Relaxed crystal structures

Na2MgGeTe4 (I-42m), relaxed in r2SCAN+rVV10:
{"group": "I-42m", "cell": {"a": 6.233, "c": 14.576}, "sites": [["Na", "4d", 0, 0.5, 0.25], ["Mg", "2a", 0, 0, 0], ["Ge", "2b", 0, 0, 0.5], ["Te", "8i", 0.2339, 0.2339, 0.3921]]}

Li2MgGeTe4 (I-42m), relaxed in r2SCAN+rVV10:
{"group": "I-42m", "cell": {"a": 6.23, "c": 12.534}, "sites": [["Li", "4d", 0, 0.5, 0.25], ["Mg", "2a", 0, 0, 0], ["Ge", "2b", 0, 0, 0.5], ["Te", "8i", 0.2342, 0.2342, 0.3742]]}

Li2AuGeTe4 (I-42m), relaxed in r2SCAN+rVV10:
{"group": "I-42m", "cell": {"a": 6.009, "c": 13.013}, "sites": [["Li", "4d", 0, 0.5, 0.25], ["Au", "2a", 0, 0, 0], ["Ge", "2b", 0, 0, 0.5], ["Te", "8i", 0.2427, 0.2427, 0.3781]]}

Li2PbGeTe4 (I-42m), relaxed in r2SCAN+rVV10:
{"group": "I-42m", "cell": {"a": 7.425, "c": 8.513}, "sites": [["Li", "4d", 0, 0.5, 0.25], ["Pb", "2a", 0, 0, 0], ["Ge", "2b", 0, 0, 0.5], ["Te", "8i", 0.2042, 0.2042, 0.3308]]}

Li2PbGeTe4 (I-42m), relaxed in PBEsol:
{"group": "I-42m", "cell": {"a": 7.426, "c": 8.282}, "sites": [["Li", "4d", 0, 0.5, 0.25], ["Pb", "2a", 0, 0, 0], ["Ge", "2b", 0, 0, 0.5], ["Te", "8i", 0.2045, 0.2045, 0.3251]]}

Li2ZnGeTe4 (I-42m), relaxed in r2SCAN+rVV10:
{"group": "I-42m", "cell": {"a": 6.017, "c": 12.79}, "sites": [["Li", "4d", 0, 0.5, 0.25], ["Zn", "2a", 0, 0, 0], ["Ge", "2b", 0, 0, 0.5], ["Te", "8i", 0.2454, 0.2454, 0.3786]]}

Na2BaGeTe4 (I-42m), relaxed in PBEsol:
{"group": "I-42m", "cell": {"a": 8.072, "c": 8.416}, "sites": [["Na", "4d", 0, 0.5, 0.25], ["Ba", "2a", 0, 0, 0], ["Ge", "2b", 0, 0, 0.5], ["Te", "8i", 0.1896, 0.1896, 0.3303]]}
